Relaxed surfaces of Ca3Ni2Ga3 (Cmcm)

Miller indices refer to the conventional cell with roughly a = 4.2 Å, b = 10.8 Å, c = 15.1 Å. A slab's termination, or an adsorbate's site, needn't be the most stable one. Unless it was free, the lattice is the bulk crystal's, which may come from another functional.

A (010) slab (12 Ca, 12 Ga and 8 Ni atoms), relaxed in r2SCAN:
32
Lattice="4.0969 0 0 0 14.95 0 0 0 24.4767" pbc="T T F"
Ca 0 1.508 7.666
Ca 0 5.967 7.666
Ca 2.048 11.213 8.265
Ga 2.048 3.738 8.503
Ga 2.048 8.091 8.755
Ga 2.048 14.334 8.755
Ni 0 9.133 9.344
Ni 0 13.292 9.344
Ni 2.048 1.622 9.733
Ni 2.048 5.853 9.733
Ga 0 0.525 10.533
Ga 0 6.95 10.533
Ga 0 11.213 10.513
Ca 0 3.738 10.666
Ca 2.048 9.107 11.637
Ca 2.048 13.318 11.637
Ca 2.048 1.632 12.84
Ca 2.048 5.843 12.84
Ca 0 11.213 13.811
Ga 0 8 13.943
Ga 0 14.425 13.943
Ga 0 3.738 13.964
Ni 2.048 9.097 14.744
Ni 2.048 13.328 14.744
Ni 0 1.658 15.133
Ni 0 5.817 15.133
Ga 2.048 0.616 15.722
Ga 2.048 6.859 15.722
Ga 2.048 11.213 15.974
Ca 2.048 3.738 16.212
Ca 0 8.983 16.81
Ca 0 13.442 16.81

A (041) slab (24 Ca, 24 Ga and 16 Ni atoms), relaxed in r2SCAN:
64
Lattice="4.0969 0 0 2.0484 30.3825 0 0 0 27.2498" pbc="T T F"
Ga 2.048 29.746 7.631
Ca 2.048 26.687 7.749
Ca 4.097 21.607 8.095
Ni 4.097 28.971 8.393
Ca 4.097 17.281 8.845
Ga 2.048 23.831 8.824
Ni 4.097 24.961 9.215
Ga 2.048 19.585 9.301
Ga 4.097 27.238 9.986
Ni 2.048 21.856 10.205
Ca 2.048 12.261 10.311
Ga 2.048 15.395 10.264
Ca 4.097 7.025 10.701
Ca 2.048 29.545 10.656
Ga 4.097 23.067 10.787
Ni 2.048 17.743 10.901
Ni 4.097 14.505 11.024
Ga 2.048 9.303 11.346
Ca 4.097 2.742 11.407
Ca 4.097 19.973 11.448
Ca 2.048 25.402 11.46
Ni 4.097 10.422 11.738
Ga 4.097 16.84 11.865
Ga 2.048 5.013 11.96
Ga 4.097 12.671 12.53
Ga 2.048 0.706 12.803
Ni 2.048 7.314 12.756
Ca 2.048 22.432 13.247
Ca 4.097 27.879 13.187
Ga 4.097 8.515 13.342
Ca 2.048 14.928 13.287
Ni 2.048 3.099 13.516
Ni 2.048 30.155 13.734
Ga 4.097 24.739 13.908
Ca 2.048 10.823 14.003
Ca 2.048 18.327 13.963
Ca 4.097 5.376 14.062
Ga 4.097 2.166 14.447
Ni 2.048 25.941 14.493
Ga 4.097 20.584 14.72
Ga 2.048 28.242 15.29
Ga 4.097 16.415 15.385
Ni 4.097 22.833 15.512
Ca 2.048 0.13 15.842
Ca 2.048 7.853 15.79
Ca 4.097 13.282 15.802
Ga 2.048 23.952 15.904
Ni 4.097 18.75 16.225
Ni 2.048 15.512 16.349
Ga 4.097 10.188 16.462
Ca 4.097 26.23 16.549
Ca 2.048 3.709 16.594
Ca 2.048 20.993 16.939
Ni 2.048 11.399 17.045
Ga 2.048 17.86 16.986
Ga 4.097 6.017 17.264
Ga 2.048 13.669 17.948
Ni 4.097 8.293 18.035
Ga 2.048 9.424 18.426
Ca 4.097 15.974 18.405
Ni 4.097 4.284 18.856
Ca 4.097 11.648 19.155
Ca 2.048 6.567 19.501
Ga 2.048 3.509 19.619
